Relaxed structures: Fm-3m MgS(100) on I4/mcm TlSe(110)

6 cells of MgS(100) on 2 of TlSe(110), with [011] along [001]; the film is strained by +3.5% and −3.9% in the plane and +0.2% along its normal. The learned potential PET-MAD placed the film on the substrate, for up to three pairs of terminations. DFT then relaxed up to 6 Å on each side of the interface, with the rest of the substrate held and the rest of the film rigid, and the same atoms of each slab alone.

The interface (42 Mg, 42 S, 32 Se and 32 Tl atoms), relaxed in r2SCAN+rVV10:
148
Lattice="3.7042 5.9855 0 -9.6716 5.9855 0 0 0 53.76" pbc="T T F"
Tl -3.952 4.391 6.543
Tl -6.936 10.376 6.543
Se -2.395 1.482 7.011
Se -5.379 7.468 7.011
Tl -1.359 2.881 9.039
Tl -6.474 6.093 9.029
Tl 0.214 6.093 9.029
Tl -4.343 8.866 9.039
Se -5.476 3.537 9.111
Se 1.212 3.537 9.111
Se -2.357 5.426 9.075
Se -5.34 11.412 9.075
Se -5.408 7.473 11.092
Se 1.28 7.473 11.092
Tl 0.926 1.496 11.952
Tl -3.91 4.489 11.952
Tl 2.778 4.489 11.952
Tl -2.058 7.482 11.952
Se -7.254 4.489 12.751
Se -0.566 4.489 12.751
Se -0.679 0.42 14.795
Se -4.156 2.572 14.795
Tl -1.492 2.993 14.795
Tl -6.328 5.986 14.795
Tl 0.36 5.986 14.795
Se -3.663 6.406 14.795
Se -7.14 8.558 14.795
Tl -4.476 8.978 14.795
Se -7.254 4.489 16.84
Se -0.566 4.489 16.84
Tl 0.926 1.496 17.639
Tl -3.91 4.489 17.639
Tl 2.778 4.489 17.639
Tl -2.058 7.482 17.639
Se -2.418 1.496 18.438
Se -5.402 7.482 18.438
Tl -1.492 2.993 20.482
Se -5.515 3.413 20.482
Se 1.173 3.413 20.482
Se -8.992 5.565 20.482
Se -2.304 5.565 20.482
Tl -6.328 5.986 20.482
Tl 0.36 5.986 20.482
Tl -4.476 8.978 20.482
Se -2.418 1.496 22.527
Se -5.402 7.482 22.527
Tl 0.906 1.543 23.348
Tl -3.898 4.551 23.255
Tl -6.882 10.487 23.326
Tl -1.977 7.569 23.363
Se -3.587 10.482 24.088
Se -0.618 4.473 24.279
Se -3.644 6.459 25.945
Tl -6.25 5.913 26.137
Se -0.679 0.54 26.158
Se -7.13 8.504 26.16
Tl -4.518 9.055 26.189
Tl -1.7 3.092 26.321
Tl 0.452 5.889 26.305
Se -0.565 8.405 26.409
Se -7.132 4.46 28.194
Se -0.539 4.492 28.37
Tl -8.683 7.346 28.582
Tl -2.455 6.989 28.676
S -2.847 4.508 31.501
Mg -0.28 4.977 31.54
S 2.279 5.496 31.469
S -6.066 6.505 31.49
S -0.942 7.496 31.532
S 0.402 2.494 31.597
S -4.193 9.458 31.565
Mg -2.134 2.008 31.713
Mg -5.374 4.008 31.653
Mg -8.574 5.956 31.721
Mg -3.529 6.986 31.736
Mg -6.725 8.997 31.717
Mg -2.814 4.496 34.133
Mg 2.242 5.492 34.127
Mg -6.052 6.486 34.145
S -2.135 2.001 34.209
Mg 0.4 2.512 34.176
S -5.356 3.997 34.188
S -0.284 5 34.159
S -8.586 5.987 34.214
S -3.508 6.982 34.216
Mg -0.962 7.481 34.154
S -6.73 8.985 34.212
Mg -4.186 9.48 34.165
Mg -2.136 2 36.783
S 0.402 2.499 36.783
Mg -5.36 3.996 36.783
S -2.821 4.494 36.783
Mg -0.284 4.993 36.783
S 2.255 5.492 36.783
Mg -8.583 5.991 36.783
S -6.045 6.49 36.783
Mg -3.507 6.988 36.783
S -0.969 7.487 36.783
Mg -6.731 8.983 36.783
S -4.193 9.482 36.783
S -2.136 2 39.379
Mg 0.402 2.499 39.379
S -5.36 3.996 39.379
Mg -2.821 4.494 39.379
S -0.284 4.993 39.379
Mg 2.255 5.492 39.379
S -8.583 5.991 39.379
Mg -6.045 6.49 39.379
S -3.507 6.988 39.379
Mg -0.969 7.487 39.379
S -6.731 8.983 39.379
Mg -4.193 9.482 39.379
Mg -2.136 2 41.975
S 0.402 2.499 41.975
Mg -5.36 3.996 41.975
S -2.821 4.494 41.975
Mg -0.284 4.993 41.975
S 2.255 5.492 41.975
Mg -8.583 5.991 41.975
S -6.045 6.49 41.975
Mg -3.507 6.988 41.975
S -0.969 7.487 41.975
Mg -6.731 8.983 41.975
S -4.193 9.482 41.975
S -2.136 1.999 44.538
S -5.359 3.994 44.538
S -0.284 4.991 44.538
S -8.583 5.989 44.538
S -3.507 6.987 44.538
S -6.731 8.982 44.538
Mg 0.403 2.499 44.62
Mg -2.821 4.494 44.62
Mg 2.255 5.491 44.62
Mg -6.045 6.489 44.62
Mg -0.969 7.486 44.62
Mg -4.192 9.482 44.62
Mg -2.137 2.002 47.045
Mg -5.361 3.997 47.045
Mg -0.285 4.995 47.045
Mg -8.585 5.992 47.045
Mg -3.509 6.99 47.045
Mg -6.732 8.985 47.045
S 0.403 2.499 47.229
S -2.821 4.494 47.229
S 2.255 5.491 47.229
S -6.045 6.489 47.229
S -0.969 7.487 47.229
S -4.193 9.482 47.229

The strained slab of Fm-3m MgS(100) alone (42 Mg and 42 S atoms), relaxed in r2SCAN+rVV10:
84
Lattice="3.7042 5.9855 0 -9.6716 5.9855 0 0 0 28.8" pbc="T T F"
S 0.404 2.497 6.535
S -2.82 4.492 6.535
S 2.257 5.489 6.535
S -6.044 6.487 6.535
S -0.967 7.485 6.535
S -4.191 9.48 6.535
Mg -2.135 1.999 6.724
Mg -5.358 3.994 6.724
Mg -0.282 4.992 6.724
Mg -8.582 5.989 6.724
Mg -3.506 6.987 6.724
Mg -6.73 8.982 6.724
S -2.134 1.999 9.227
Mg 0.404 2.497 9.162
S -5.358 3.994 9.227
Mg -2.82 4.493 9.162
S -0.282 4.991 9.227
Mg 2.256 5.49 9.162
S -8.581 5.989 9.227
Mg -6.043 6.488 9.162
S -3.505 6.986 9.227
Mg -0.967 7.485 9.162
S -6.729 8.982 9.227
Mg -4.191 9.48 9.162
Mg -2.134 2 11.805
S 0.404 2.498 11.805
Mg -5.357 3.995 11.805
S -2.82 4.494 11.805
Mg -0.282 4.992 11.805
S 2.256 5.491 11.805
Mg -8.581 5.99 11.805
S -6.043 6.489 11.805
Mg -3.505 6.987 11.805
S -0.967 7.486 11.805
Mg -6.729 8.983 11.805
S -4.191 9.481 11.805
S -2.134 2 14.4
Mg 0.404 2.498 14.4
S -5.357 3.995 14.4
Mg -2.82 4.494 14.4
S -0.282 4.992 14.4
Mg 2.256 5.491 14.4
S -8.581 5.99 14.4
Mg -6.043 6.489 14.4
S -3.505 6.987 14.4
Mg -0.967 7.486 14.4
S -6.729 8.983 14.4
Mg -4.191 9.481 14.4
Mg -2.134 2 16.996
S 0.404 2.498 16.996
Mg -5.357 3.995 16.996
S -2.82 4.494 16.996
Mg -0.282 4.992 16.996
S 2.256 5.491 16.996
Mg -8.581 5.99 16.996
S -6.043 6.489 16.996
Mg -3.505 6.987 16.996
S -0.967 7.486 16.996
Mg -6.729 8.983 16.996
S -4.191 9.481 16.996
S -2.134 1.998 19.56
Mg 0.405 2.498 19.641
S -5.357 3.993 19.56
Mg -2.819 4.493 19.641
S -0.282 4.991 19.56
Mg 2.257 5.49 19.641
S -8.581 5.988 19.56
Mg -6.043 6.488 19.641
S -3.505 6.986 19.56
Mg -0.967 7.486 19.641
S -6.729 8.981 19.56
Mg -4.19 9.481 19.641
Mg -2.135 2.001 22.067
Mg -5.359 3.996 22.067
Mg -0.283 4.994 22.067
Mg -8.582 5.991 22.067
Mg -3.506 6.989 22.067
Mg -6.73 8.984 22.067
S 0.405 2.498 22.25
S -2.819 4.493 22.25
S 2.257 5.49 22.25
S -6.043 6.488 22.25
S -0.967 7.486 22.25
S -4.191 9.481 22.25
